Relaxed point defects in Ca2GaSe4 (P21/c)

Each is one defect in a periodic cell, named by the atoms that it adds and removes. Nearby atoms may have rearranged, and its site needn't be the most stable one. Unless it was free, the lattice is the bulk crystal's, which may come from another functional.

Ca in place of one Se atom (Ca33Ga16Se63, charge -1, atomic moments summing to 0.6 μB), relaxed in r2SCAN+rVV10:
112
Lattice="0 -11.8541 0 -12.449 0 0.0115 5.0983 0 -18.8845" pbc="T T T"
Se 0.151 -1.503 -18.455
Se 0.138 -7.423 -18.39
Se 3.679 -4.535 -18.436
Se 3.577 -10.386 -18.32
Ca 3.127 -1.554 -18.052
Ca 3.102 -7.425 -17.914
Ca 0.489 -4.465 -17.776
Ca 0.56 -10.439 -17.692
Ga -6.084 -7.207 -17.455
Ga -5.419 -0.988 -17.084
Ga -2.989 -9.79 -17.032
Ga -3.1 -3.968 -16.974
Se -3.317 -7.445 -16.891
Se -3.118 -1.559 -16.784
Se -5.308 -10.439 -16.575
Se -5.346 -4.721 -16.499
Se -7.397 -1.557 -16.016
Se 2.04 -5.984 -15.484
Se 1.857 -2.945 -15.478
Se -1.424 -10.396 -15.359
Se 2.09 -8.696 -15.429
Se 1.795 -0.327 -15.387
Se -1.477 -4.509 -15.326
Ca -8.058 -10.698 -15.129
Ca -7.927 -4.232 -15.139
Ca -0.713 -7.441 -15.044
Ca -5.355 -7.398 -14.751
Ca -0.792 -1.598 -14.796
Ca -3.982 -10.634 -13.541
Ca -3.979 -4.312 -13.477
Se -3.116 -7.479 -13.091
Se -6.612 -9.164 -13.003
Se -3.201 -1.535 -13.017
Ca 3.254 -7.458 -12.925
Se -6.661 -5.762 -12.93
Se -6.553 -2.805 -12.852
Ca 3.129 -1.575 -12.901
Se -6.568 -0.266 -12.865
Se 2.543 -10.467 -12.392
Se 2.544 -4.518 -12.315
Se 0.546 -7.493 -11.647
Se 0.513 -1.56 -11.602
Se -1.743 -10.397 -11.491
Se -1.726 -4.466 -11.474
Ga -1.721 -6.831 -11.278
Ga -1.767 -0.914 -11.253
Ga 0.598 -9.884 -11.227
Ga 0.608 -3.946 -11.154
Ca -5.289 -7.464 -10.641
Ca -7.842 -10.449 -10.448
Ca -7.842 -4.435 -10.39
Ca -5.245 -1.527 -10.426
Se -8.242 -7.439 -9.994
Se -8.303 -1.513 -9.929
Se -4.945 -10.392 -9.822
Se -4.947 -4.489 -9.828
Se -2.454 -7.378 -9.103
Se -2.441 -1.449 -9.043
Se 0.817 -10.319 -8.871
Se 0.789 -4.398 -8.8
Ca 0.532 -7.369 -8.557
Ca 0.535 -1.423 -8.56
Ca -2.198 -10.308 -8.437
Ca -2.206 -4.4 -8.422
Ga -7.994 -7.906 -7.657
Ga -5.62 -10.899 -7.584
Ga -5.597 -5.003 -7.592
Ga -8.005 -1.962 -7.613
Se -5.659 -7.374 -7.384
Se -5.668 -1.425 -7.354
Se -7.925 -10.302 -7.304
Se -7.881 -4.351 -7.197
Se -9.951 -7.334 -6.461
Se -9.984 -1.429 -6.462
Ca -10.563 -10.353 -5.967
Se -0.896 -8.594 -5.997
Se -0.848 -6.193 -5.975
Se -0.815 -0.175 -5.996
Ca -10.573 -4.369 -5.909
Se -4.053 -4.396 -5.882
Se -0.873 -2.572 -5.91
Se -4.103 -10.314 -5.848
Ca -3.5 -1.378 -5.262
Ca -3.527 -7.349 -5.236
Ca -6.466 -4.329 -4.139
Ca -6.452 -10.327 -4.022
Se -9.158 -9.202 -3.605
Ca 0.594 -7.387 -3.649
Se -9.088 -5.519 -3.574
Ca 0.632 -1.406 -3.57
Se -9.112 -11.595 -3.477
Se -5.895 -1.432 -3.487
Se -5.941 -7.367 -3.443
Se -9.164 -3.13 -3.407
Se 0.004 -4.368 -3.086
Se 0.005 -10.3 -3.006
Se -2.089 -7.329 -2.246
Se -2.057 -1.364 -2.24
Se -4.274 -4.405 -1.989
Se -4.271 -10.334 -1.922
Ga -1.921 -4.932 -1.856
Ga -1.915 -10.821 -1.765
Ga -4.367 -7.956 -1.766
Ga -4.337 -2.024 -1.806
Ca -7.77 -7.323 -0.962
Ca -7.775 -1.443 -0.956
Ca -10.49 -10.326 -0.914
Se -10.75 -7.333 -0.91
Ca -10.6 -4.359 -0.85
Se -10.808 -1.397 -0.552
Se -7.536 -10.338 -0.393
Se -7.587 -4.411 -0.342

Ga in place of one Ca atom (Ca31Ga17Se64, charge +1), relaxed in r2SCAN+rVV10:
112
Lattice="0 -11.8541 0 -12.449 0 0.0115 5.0983 0 -18.8845" pbc="T T T"
Se 0.15 -7.445 -18.503
Se 0.132 -1.521 -18.482
Se 3.41 -10.436 -18.354
Se 3.427 -4.514 -18.313
Ca 3.114 -1.538 -18.071
Ca 0.425 -10.414 -17.956
Ca 3.188 -7.48 -17.983
Ca 0.368 -4.525 -17.893
Ga -5.471 -0.993 -17.196
Ga -3.176 -9.857 -16.997
Ga -5.477 -6.969 -16.967
Ga -3.055 -3.89 -17.041
Se -5.471 -10.452 -16.933
Se -3.131 -7.48 -16.797
Se -3.156 -1.516 -16.797
Se -5.338 -4.562 -16.58
Se -7.386 -1.544 -15.956
Se -7.394 -7.602 -15.712
Ca -7.956 -10.522 -15.36
Se 1.675 -8.682 -15.436
Se 1.666 -6.279 -15.437
Ca -8.014 -4.431 -15.364
Se 1.782 -2.675 -15.39
Se 1.717 -0.272 -15.422
Se -1.489 -4.467 -15.349
Se -1.681 -10.446 -15.163
Ca -0.883 -1.598 -14.768
Ca -0.979 -7.429 -14.699
Ca -3.991 -4.525 -13.681
Ga -3.248 -10.812 -13.366
Se -5.468 -9.901 -13.2
Ca 3.129 -7.307 -13.057
Se -3.399 -7.365 -12.975
Se -6.656 -5.591 -12.964
Ca 3.193 -1.535 -13.005
Se -3.303 -1.395 -12.952
Se -6.551 -3.168 -12.87
Se 2.732 -10.355 -12.462
Se -6.645 -0.012 -12.54
Se 2.547 -4.463 -12.443
Se 0.451 -7.434 -11.789
Se 0.516 -1.5 -11.715
Se -1.735 -10.347 -11.46
Se -1.759 -4.373 -11.523
Ga 0.708 -9.81 -11.379
Ga -1.842 -6.755 -11.304
Ga 0.587 -3.902 -11.279
Ga -1.736 -0.905 -11.201
Ca -5.098 -7.476 -10.41
Ca -7.928 -4.517 -10.319
Ca -5.228 -1.53 -10.345
Ca -7.997 -10.53 -10.15
Se -8.094 -7.548 -10.146
Se -8.365 -1.589 -9.899
Se -4.947 -4.47 -9.815
Se -4.947 -10.393 -9.723
Se -2.358 -7.326 -9.063
Se 0.873 -10.292 -9.023
Se -2.346 -1.412 -9.004
Se 0.902 -4.37 -8.939
Ca 0.58 -7.327 -8.663
Ca 0.697 -1.415 -8.581
Ca -2.131 -4.352 -8.398
Ca -2.166 -10.28 -8.31
Ga -7.909 -7.883 -7.737
Ga -5.522 -4.997 -7.577
Ga -7.947 -1.989 -7.552
Ga -5.538 -10.925 -7.507
Se -5.588 -7.377 -7.388
Se -5.616 -1.457 -7.324
Se -7.824 -4.381 -7.177
Se -7.829 -10.25 -7.134
Se -9.89 -7.333 -6.62
Se -9.889 -1.39 -6.384
Se -0.764 -8.549 -5.985
Se -0.714 -6.144 -5.963
Ca -10.536 -4.433 -5.97
Se -0.794 -2.609 -5.974
Se -0.723 -0.204 -5.983
Ca -10.543 -10.252 -5.931
Se -3.988 -4.404 -5.868
Se -3.986 -10.326 -5.813
Ca -3.42 -7.324 -5.226
Ca -3.443 -1.411 -5.202
Ca -6.473 -10.246 -4.152
Ca -6.487 -4.408 -4.165
Se -9.123 -11.408 -3.553
Se -5.907 -7.352 -3.553
Se -9.191 -3.31 -3.581
Ca 0.624 -1.434 -3.551
Ca 0.597 -7.331 -3.482
Se -5.972 -1.445 -3.522
Se -9.184 -9.005 -3.424
Se -9.168 -5.71 -3.431
Se -0.043 -10.284 -3.019
Se -0.044 -4.355 -2.978
Se -2.101 -1.388 -2.28
Se -2.081 -7.321 -2.24
Se -4.309 -10.335 -2.049
Se -4.309 -4.409 -2.036
Ga -4.376 -7.951 -1.855
Ga -1.972 -10.844 -1.825
Ga -1.976 -4.93 -1.793
Ga -4.397 -2.033 -1.848
Ca -10.491 -10.326 -0.976
Ca -7.807 -7.364 -0.978
Ca -7.755 -1.426 -0.986
Ca -10.542 -4.444 -0.873
Se -10.78 -1.488 -0.654
Se -10.922 -7.364 -0.434
Se -7.559 -4.412 -0.384
Se -7.489 -10.351 -0.311

Ga in place of one Ca atom (Ca31Ga17Se64, charge +3), relaxed in r2SCAN+rVV10:
112
Lattice="0 -11.8541 0 -12.449 0 0.0115 5.0983 0 -18.8845" pbc="T T T"
Se 0.178 -1.552 -18.498
Se 0.306 -7.476 -18.351
Se 3.42 -4.57 -18.2
Ca 3.284 -7.447 -18.108
Se 3.445 -10.4 -17.988
Ca 0.37 -4.473 -17.947
Ca 0.359 -10.55 -17.774
Ca 3.099 -1.596 -17.832
Ga -5.298 -6.948 -17.218
Ga -5.344 -1.092 -17.158
Ga -2.87 -9.783 -17.058
Ga -2.973 -3.95 -17.022
Se -5.198 -10.518 -16.911
Se -2.993 -7.425 -16.869
Se -3.026 -1.566 -16.807
Se -5.299 -4.584 -16.665
Ga -7.488 -9.964 -16.04
Se -7.175 -7.581 -15.893
Se -7.236 -1.598 -15.868
Se 1.764 -2.929 -15.389
Se 1.619 -0.544 -15.43
Ca -7.954 -4.453 -15.304
Se -1.442 -4.542 -15.296
Se -1.478 -10.381 -15.242
Se 1.821 -7.248 -15.145
Se 2.287 -9.562 -14.899
Ca -1.11 -7.45 -14.586
Ca -0.991 -1.617 -14.617
Se -7.07 -11.274 -14.012
Ca -4.128 -10.327 -13.585
Ca -4.003 -4.486 -13.602
Ca 3.108 -1.607 -13.059
Se -3.518 -7.408 -12.923
Se -6.694 -5.748 -12.904
Se -6.65 -3.345 -12.892
Se -3.577 -1.424 -12.945
Se 2.22 -10.315 -12.551
Se -6.822 -9.209 -12.628
Ca 3.246 -7.352 -12.578
Se 2.448 -4.543 -12.438
Se 0.362 -1.533 -11.759
Se 0.323 -7.4 -11.742
Se -1.85 -4.393 -11.479
Se -2.001 -10.368 -11.419
Ga 0.249 -9.739 -11.281
Ga 0.499 -3.938 -11.266
Ga -1.944 -0.91 -11.283
Ga -1.961 -6.767 -11.242
Ca -5.278 -7.445 -10.346
Ca -8.018 -4.421 -10.308
Ca -5.193 -1.574 -10.303
Se -8.232 -1.407 -10.154
Ca -8.143 -10.295 -10.116
Se -5.105 -10.404 -9.81
Se -8.37 -7.366 -9.799
Se -5.012 -4.489 -9.831
Se 1.113 -10.298 -9.129
Se -2.416 -7.354 -9.006
Se -2.426 -1.427 -9.013
Se 0.857 -4.337 -8.92
Ca 0.65 -7.31 -8.615
Ca 0.536 -1.384 -8.647
Ca -2.217 -10.281 -8.373
Ca -2.167 -4.389 -8.4
Ga -8.015 -1.891 -7.737
Ga -5.595 -10.901 -7.554
Ga -5.592 -4.948 -7.582
Ga -7.964 -7.841 -7.448
Se -5.645 -7.325 -7.293
Se -7.889 -4.278 -7.266
Se -5.705 -1.423 -7.343
Se -7.862 -10.232 -7.084
Se -9.961 -1.348 -6.585
Se -9.973 -7.297 -6.38
Se -0.777 -8.591 -6.013
Se -0.725 -0.134 -6.004
Ca -10.551 -10.306 -5.912
Se -4.005 -10.301 -5.89
Se -0.751 -6.185 -5.947
Se -3.987 -4.366 -5.922
Ca -10.531 -4.31 -5.934
Se -0.778 -2.537 -5.861
Ca -3.444 -1.382 -5.364
Ca -3.419 -7.32 -5.24
Ca -6.365 -4.313 -4.16
Ca -6.354 -10.308 -4.083
Ca 0.719 -7.31 -3.583
Se -9.014 -5.507 -3.576
Se -9.015 -11.582 -3.518
Se -9.064 -9.18 -3.542
Se -9.07 -3.109 -3.496
Se -5.756 -1.402 -3.513
Ca 0.685 -1.395 -3.505
Se -5.807 -7.388 -3.433
Se 0.051 -4.356 -2.953
Se 0.084 -10.249 -2.881
Se -1.966 -7.33 -2.221
Se -4.167 -4.397 -2.062
Se -1.874 -1.413 -1.977
Se -4.108 -10.346 -1.858
Ga -4.209 -2.014 -1.831
Ga -1.809 -10.882 -1.737
Ga -4.246 -7.949 -1.736
Ga -1.86 -4.95 -1.741
Ca -10.237 -10.365 -1.017
Ca -7.631 -7.355 -1.023
Ca -10.355 -4.403 -0.96
Ca -7.639 -1.465 -1.031
Se -10.688 -7.384 -0.644
Se -10.662 -1.472 -0.6
Se -7.339 -10.35 -0.393
Se -7.445 -4.444 -0.379

Ga in place of one Ca atom (Ca31Ga17Se64, charge -1), relaxed in r2SCAN+rVV10:
112
Lattice="0 -11.8541 0 -12.449 0 0.0115 5.0983 0 -18.8845" pbc="T T T"
Se 0.162 -7.436 -18.501
Se 0.148 -1.507 -18.506
Se 3.459 -10.441 -18.374
Se 3.493 -4.516 -18.387
Ca 3.183 -7.477 -18.045
Ca 3.174 -1.537 -18.017
Ca 0.416 -10.429 -17.859
Ca 0.425 -4.497 -17.847
Ga -3.007 -9.854 -17.004
Ga -5.414 -6.923 -17.029
Ga -3.027 -3.889 -17.026
Ga -5.449 -1.009 -16.992
Se -3.079 -7.462 -16.835
Se -3.094 -1.509 -16.832
Se -5.307 -4.534 -16.59
Se -5.29 -10.476 -16.509
Se -7.377 -7.476 -15.886
Se -7.395 -1.627 -15.866
Se 1.771 -2.857 -15.48
Ga -7.988 -10.311 -15.446
Se 1.862 -8.552 -15.448
Se 1.69 -6.151 -15.408
Se 1.762 -0.455 -15.421
Se -1.396 -10.418 -15.345
Ca -8.026 -4.515 -15.333
Se -1.487 -4.5 -15.34
Ca -0.878 -7.486 -14.741
Ca -0.88 -1.588 -14.738
Ca -3.901 -10.472 -13.617
Ca -3.888 -4.53 -13.591
Ca 3.271 -1.48 -13.074
Se -3.314 -7.463 -12.985
Ca 3.239 -7.519 -13.015
Se -3.311 -1.545 -12.985
Se -6.503 -9.264 -12.867
Se -6.57 -5.722 -12.883
Se -6.514 -3.321 -12.914
Se -6.54 -11.66 -12.773
Se 2.556 -10.445 -12.432
Se 2.626 -4.519 -12.387
Se 0.529 -7.51 -11.69
Se 0.539 -1.588 -11.714
Se -1.713 -10.406 -11.482
Se -1.696 -4.479 -11.489
Ga -1.759 -6.862 -11.298
Ga 0.65 -3.974 -11.257
Ga -1.752 -0.936 -11.305
Ga 0.631 -9.903 -11.237
Ca -5.195 -7.469 -10.459
Ca -5.187 -1.491 -10.441
Ca -7.935 -10.436 -10.309
Ca -7.928 -4.499 -10.261
Se -8.25 -7.471 -9.961
Se -8.248 -1.547 -9.958
Se -4.933 -10.377 -9.759
Se -4.943 -4.459 -9.8
Se -2.356 -7.375 -9.057
Se -2.344 -1.452 -9.061
Se 0.915 -10.308 -8.87
Se 0.928 -4.382 -8.887
Ca 0.634 -7.347 -8.592
Ca 0.644 -1.42 -8.601
Ca -2.128 -10.317 -8.419
Ca -2.118 -4.389 -8.427
Ga -7.933 -7.879 -7.613
Ga -5.524 -4.989 -7.566
Ga -7.931 -1.942 -7.612
Ga -5.529 -10.913 -7.541
Se -5.591 -7.369 -7.381
Se -5.589 -1.441 -7.367
Se -7.821 -10.264 -7.135
Se -7.812 -4.332 -7.134
Se -9.896 -7.325 -6.451
Se -9.898 -1.401 -6.453
Se -0.734 -6.142 -5.966
Se -0.733 -0.216 -5.962
Ca -10.539 -10.307 -5.904
Se -0.787 -8.541 -5.94
Ca -10.539 -4.371 -5.91
Se -3.986 -4.391 -5.863
Se -0.783 -2.615 -5.941
Se -3.989 -10.315 -5.84
Ca -3.44 -7.326 -5.246
Ca -3.434 -1.396 -5.233
Ca -6.491 -10.286 -4.156
Ca -6.484 -4.353 -4.163
Se -5.946 -7.353 -3.551
Se -9.141 -11.525 -3.47
Ca 0.631 -7.343 -3.506
Se -9.136 -5.58 -3.479
Se -5.941 -1.432 -3.549
Ca 0.62 -1.405 -3.493
Se -9.19 -9.124 -3.438
Se -9.196 -3.179 -3.434
Se -0.002 -10.28 -2.972
Se -0.003 -4.354 -2.983
Se -2.103 -7.311 -2.312
Se -2.107 -1.376 -2.305
Se -4.325 -10.332 -2.035
Se -4.311 -4.409 -2.038
Ga -4.394 -7.953 -1.857
Ga -4.391 -2.029 -1.854
Ga -1.976 -10.835 -1.824
Ga -1.97 -4.92 -1.841
Ca -7.8 -7.355 -0.995
Ca -7.81 -1.423 -1
Ca -10.601 -10.311 -0.764
Ca -10.591 -4.378 -0.789
Se -10.858 -7.345 -0.508
Se -10.867 -1.409 -0.485
Se -7.569 -10.342 -0.38
Se -7.565 -4.412 -0.384

Ga in place of one Ca atom (Ca31Ga17Se64, charge -3), loosely relaxed in r2SCAN+rVV10:
112
Lattice="0 -11.8541 0 -12.449 0 0.0115 5.0983 0 -18.8845" pbc="T T T"
Se 0.216 -7.428 -18.536
Se 0.254 -1.459 -18.511
Se 3.549 -10.348 -18.309
Se 3.629 -4.389 -18.259
Ca 3.06 -7.393 -17.856
Ca 0.544 -10.391 -17.728
Ca 0.602 -4.441 -17.703
Ca 3.081 -1.422 -17.669
Ga -5.273 -6.859 -17.242
Ga -5.072 -0.859 -17.096
Ga -2.897 -9.748 -16.989
Ga -2.887 -3.864 -17.003
Se -2.945 -7.371 -16.844
Se -2.799 -1.472 -16.809
Se -5.198 -4.486 -16.666
Se -5.21 -10.368 -16.608
Se -7.201 -7.425 -16.06
Se -6.947 -1.612 -15.798
Se 1.811 -6.086 -15.46
Ca -8.066 -10.182 -15.446
Se 1.796 -8.872 -15.381
Se 1.937 -2.964 -15.43
Se 1.863 -11.782 -15.335
Ca -8.045 -4.635 -15.339
Se -1.499 -10.374 -15.199
Se -1.439 -4.445 -15.229
Ca -0.762 -7.447 -14.724
Ca -0.61 -1.517 -14.708
Se -6.851 -0.329 -13.791
Ca -4.033 -10.435 -13.585
Ca -3.976 -4.563 -13.617
Ca 3.001 -7.394 -13.103
Se -6.732 -8.899 -12.96
Se -3.349 -7.487 -13.029
Ca 3.016 -1.667 -13.016
Se -3.446 -1.506 -12.99
Se -6.661 -3.454 -12.937
Se -6.722 -5.907 -12.85
Se 2.408 -4.596 -12.342
Se 2.673 -10.497 -12.156
Se 0.448 -7.557 -11.572
Se 0.369 -1.589 -11.611
Se -1.846 -4.532 -11.461
Se -1.77 -10.431 -11.386
Ga -1.862 -6.918 -11.27
Ga -1.927 -0.948 -11.265
Ga 0.49 -3.991 -11.176
Ga 0.591 -9.914 -11.025
Ga -7.836 -9.679 -10.975
Ca -5.303 -7.452 -10.556
Ca -5.416 -1.712 -10.555
Ca -7.995 -4.542 -10.416
Se -8.347 -1.63 -10.181
Se -5.687 -10.51 -10.097
Se -8.487 -7.621 -9.859
Se -5.044 -4.562 -9.849
Se -2.583 -7.482 -9.065
Se -2.664 -1.435 -9.045
Se 0.704 -4.439 -8.854
Se 0.844 -10.364 -8.737
Ca -2.274 -4.444 -8.369
Ca 0.313 -7.369 -8.264
Ca 0.253 -1.518 -8.315
Ca -1.997 -10.352 -8.143
Ga -8.197 -2.06 -7.852
Ga -5.917 -11.025 -7.736
Ga -5.814 -5.037 -7.635
Ga -8.08 -8.061 -7.464
Se -5.765 -7.424 -7.466
Se -8.122 -4.467 -7.452
Se -5.87 -1.531 -7.483
Se -8.017 -10.355 -6.862
Se -10.027 -1.467 -6.508
Se -10.014 -7.35 -6.318
Se -4.195 -10.383 -6.226
Se -0.916 -5.758 -5.952
Se -4.236 -4.425 -5.994
Se -0.919 -8.713 -5.913
Ca -10.684 -4.374 -5.904
Se -0.94 -3.064 -5.946
Se -0.865 -0.137 -5.919
Ca -10.843 -10.352 -5.775
Ca -3.435 -1.467 -5.69
Ca -3.428 -7.348 -5.563
Ca -6.363 -10.311 -4.193
Ca -6.263 -4.293 -3.922
Ca 0.541 -7.33 -3.734
Ca 0.576 -1.461 -3.719
Se -5.726 -7.341 -3.561
Se -8.93 -5.39 -3.648
Se -5.592 -1.405 -3.56
Se -8.957 -11.623 -3.436
Se -9.028 -9.224 -3.443
Se -9.016 -3.002 -3.342
Se 0.191 -10.275 -2.901
Se 0.225 -4.357 -2.893
Se -4.087 -10.311 -2.139
Se -1.843 -7.297 -2.016
Se -4.047 -4.374 -1.979
Ga -4.156 -7.942 -1.868
Se -1.755 -1.402 -1.899
Ga -1.775 -10.853 -1.761
Ga -4.069 -1.979 -1.828
Ga -1.716 -4.896 -1.699
Ca -7.56 -7.351 -1.034
Ca -7.574 -1.383 -1.01
Ca -10.292 -10.276 -0.873
Ca -10.239 -4.314 -0.881
Se -10.512 -7.281 -0.704
Se -10.635 -1.368 -0.462
Se -7.306 -4.388 -0.351
Se -7.348 -10.315 -0.319

Ga in place of one Ca atom (Ca31Ga17Se64, charge +2, atomic moments summing to 0.6 μB), relaxed in r2SCAN+rVV10:
112
Lattice="0 -11.8541 0 -12.449 0 0.0115 5.0983 0 -18.8845" pbc="T T T"
Se 0.194 -1.53 -18.483
Se 0.29 -7.464 -18.38
Se 3.422 -4.514 -18.187
Se 3.48 -10.396 -18.118
Ca 3.224 -7.403 -18.057
Ca 0.38 -4.462 -17.9
Ca 0.409 -10.506 -17.758
Ca 3.118 -1.545 -17.825
Ga -5.241 -6.927 -17.247
Ga -2.902 -9.797 -17.078
Ga -5.338 -0.989 -17.143
Ga -2.987 -3.9 -17.007
Se -5.228 -10.434 -16.871
Se -2.951 -7.419 -16.871
Se -3.019 -1.514 -16.804
Se -5.305 -4.568 -16.678
Ga -7.767 -9.825 -15.976
Se -7.143 -7.511 -15.947
Se -7.216 -1.592 -15.852
Se 1.646 -0.411 -15.398
Se -1.486 -10.362 -15.261
Ca -8.005 -4.506 -15.266
Se -1.449 -4.504 -15.291
Se 1.758 -2.803 -15.348
Se 2.21 -9.142 -15.177
Se 1.882 -6.784 -15.233
Ca -1.014 -7.447 -14.601
Ca -0.976 -1.554 -14.62
Se -7.128 -11.268 -14.11
Ca -4.117 -10.332 -13.619
Ca -3.998 -4.526 -13.59
Se -3.462 -7.441 -12.955
Ca 3.074 -1.513 -13.007
Se -6.698 -5.819 -12.879
Se -6.64 -3.402 -12.906
Se -3.592 -1.441 -12.938
Se -6.769 -9.191 -12.689
Ca 3.203 -7.496 -12.652
Se 2.436 -4.573 -12.465
Se 2.35 -10.48 -12.324
Se 0.368 -7.503 -11.713
Se 0.338 -1.578 -11.738
Se -1.909 -10.404 -11.458
Se -1.843 -4.475 -11.477
Ga 0.498 -3.98 -11.281
Ga -1.958 -0.927 -11.272
Ga 0.389 -9.864 -11.195
Ga -1.916 -6.853 -11.249
Ca -5.291 -7.476 -10.391
Ca -8.02 -4.475 -10.351
Ca -5.191 -1.62 -10.3
Ca -8.084 -10.333 -10.165
Se -8.207 -1.457 -10.142
Se -5.074 -10.444 -9.824
Se -8.392 -7.41 -9.824
Se -5.007 -4.525 -9.828
Se -2.439 -7.385 -9.007
Se -2.452 -1.459 -8.999
Se 0.853 -10.31 -8.88
Se 0.854 -4.371 -8.931
Ca 0.602 -7.33 -8.574
Ca 0.492 -1.428 -8.621
Ca -2.217 -10.305 -8.408
Ca -2.185 -4.42 -8.415
Ga -8.021 -1.935 -7.744
Ga -5.6 -10.916 -7.562
Ga -5.613 -4.981 -7.584
Ga -7.997 -7.878 -7.485
Se -5.671 -7.357 -7.317
Se -7.91 -4.322 -7.297
Se -5.716 -1.439 -7.334
Se -7.879 -10.27 -7.121
Se -9.97 -1.388 -6.589
Se -9.978 -7.322 -6.369
Se -0.764 -6.125 -5.966
Ca -10.562 -10.342 -5.908
Se -4.001 -10.326 -5.903
Se -0.821 -8.524 -5.921
Se -4.023 -4.388 -5.918
Ca -10.529 -4.331 -5.947
Se -0.789 -2.629 -5.881
Se -0.753 -0.229 -5.918
Ca -3.454 -1.423 -5.381
Ca -3.453 -7.315 -5.273
Ca -6.339 -10.326 -4.062
Ca -6.362 -4.311 -4.117
Se -9.051 -9.207 -3.566
Ca 0.719 -7.299 -3.577
Se -9.013 -5.496 -3.597
Se -9.003 -11.61 -3.511
Se -9.071 -3.097 -3.47
Se -5.743 -1.411 -3.501
Ca 0.695 -1.428 -3.501
Se -5.798 -7.387 -3.432
Se 0.115 -10.255 -2.936
Se 0.068 -4.363 -2.91
Se -1.939 -7.316 -2.174
Se -4.168 -4.4 -2.035
Se -1.869 -1.419 -1.992
Se -4.088 -10.352 -1.899
Ga -1.778 -10.884 -1.771
Ga -4.217 -7.963 -1.752
Ga -4.2 -2.013 -1.813
Ga -1.856 -4.931 -1.707
Ca -10.235 -10.35 -1.003
Ca -7.601 -7.348 -1.006
Ca -7.646 -1.441 -1.01
Ca -10.335 -4.374 -0.934
Se -10.628 -7.363 -0.676
Se -10.684 -1.44 -0.582
Se -7.319 -10.338 -0.414
Se -7.43 -4.418 -0.36

Ga in place of one Se atom (Ca32Ga17Se63, charge +1), loosely relaxed in r2SCAN+rVV10:
112
Lattice="0 -11.8541 0 -12.449 0 0.0115 5.0983 0 -18.8845" pbc="T T T"
Se 3.72 -10.532 -18.534
Ca 3.507 -7.537 -18.48
Se 0.344 -7.41 -18.532
Se 0.23 -1.482 -18.522
Se 3.502 -4.567 -18.363
Ca 3.22 -1.575 -18.214
Ca 0.604 -10.389 -17.872
Ca 0.457 -4.471 -17.891
Ga -5.314 -0.965 -17.136
Ga -2.86 -9.788 -17.001
Ga -2.942 -3.876 -16.962
Se -2.771 -7.387 -16.94
Se -3.002 -1.486 -16.82
Ga -5.121 -6.991 -16.673
Se -5.192 -10.433 -16.503
Se -5.237 -4.543 -16.423
Se -7.31 -1.594 -16.121
Se 2.677 -8.655 -16.027
Se 1.866 -0.291 -15.474
Se 1.856 -2.685 -15.437
Se -1.282 -10.34 -15.31
Se -1.359 -4.451 -15.288
Ca -7.905 -10.792 -15.16
Se 2.075 -6.48 -15.169
Ca -8.029 -4.231 -15.206
Ca -0.771 -7.402 -14.757
Ca -0.806 -1.497 -14.716
Ga -5.763 -7.484 -14.348
Ca -3.97 -10.594 -13.61
Ca -4.041 -4.345 -13.554
Se -3.357 -7.47 -13.194
Se -6.637 -9.22 -12.99
Se -6.75 -5.755 -13.014
Se -3.312 -1.533 -13.044
Ca 3.054 -1.533 -12.851
Ca 3.249 -7.513 -12.752
Se -6.682 -2.799 -12.839
Se -6.672 -0.324 -12.819
Se 2.453 -4.539 -12.469
Se 2.481 -10.394 -12.443
Se 0.352 -7.519 -11.779
Se 0.392 -1.565 -11.723
Se -1.843 -10.405 -11.464
Se -1.848 -4.479 -11.493
Ga 0.501 -9.907 -11.27
Ga -1.911 -6.845 -11.307
Ga 0.506 -3.959 -11.293
Ga -1.889 -0.93 -11.266
Ca -5.405 -7.475 -10.53
Ca -5.35 -1.536 -10.418
Ca -8.176 -10.481 -10.168
Ca -8.16 -4.44 -10.233
Se -5.139 -10.404 -9.856
Se -8.403 -7.461 -9.909
Se -5.133 -4.489 -9.891
Se -8.582 -1.532 -9.795
Se -2.522 -7.392 -9.11
Se 0.906 -4.392 -8.959
Se -2.437 -1.454 -9.035
Se 0.883 -10.313 -8.92
Ca 0.556 -7.346 -8.651
Ca 0.659 -1.435 -8.572
Ca -2.202 -4.384 -8.451
Ca -2.208 -10.329 -8.437
Ga -5.622 -10.903 -7.587
Ga -8.015 -7.879 -7.552
Ga -5.627 -4.986 -7.625
Ga -8.022 -1.975 -7.491
Se -5.683 -7.366 -7.434
Se -5.692 -1.434 -7.394
Se -7.904 -10.258 -7.082
Se -7.911 -4.373 -7.11
Se -10.018 -7.325 -6.464
Se -9.953 -1.395 -6.275
Se -0.815 -6.093 -6.104
Se -0.875 -8.494 -6.039
Se -0.838 -2.675 -6.015
Se -0.79 -0.276 -5.955
Ca -10.639 -10.285 -5.87
Se -4.033 -10.334 -5.921
Ca -10.633 -4.397 -5.899
Se -4.074 -4.39 -5.939
Ca -3.497 -7.306 -5.344
Ca -3.496 -1.429 -5.308
Ca -6.47 -10.256 -4.153
Ca -6.513 -4.42 -4.169
Ca 0.666 -7.323 -3.695
Se -5.887 -7.369 -3.557
Se -5.979 -1.435 -3.56
Ca 0.689 -1.441 -3.558
Se -9.11 -11.326 -3.517
Se -9.171 -3.351 -3.519
Se -9.229 -8.941 -3.214
Se -9.17 -5.744 -3.237
Se 0.025 -10.257 -3.089
Se 0.051 -4.369 -2.941
Se -2.058 -7.254 -2.503
Se -2.095 -1.415 -2.431
Se -4.274 -10.342 -2.054
Se -4.313 -4.394 -2.061
Ga -1.94 -10.886 -1.971
Ga -4.292 -7.96 -1.9
Ga -1.97 -4.882 -1.872
Ga -4.39 -2.009 -1.894
Ca -7.652 -7.358 -1.013
Ca -7.74 -1.411 -1.004
Ca -10.612 -10.263 -0.781
Ca -10.582 -4.451 -0.682
Se -10.732 -1.411 -0.604
Se -7.5 -10.358 -0.361
Se -7.543 -4.39 -0.331
Se -11.048 -7.372 -0.03
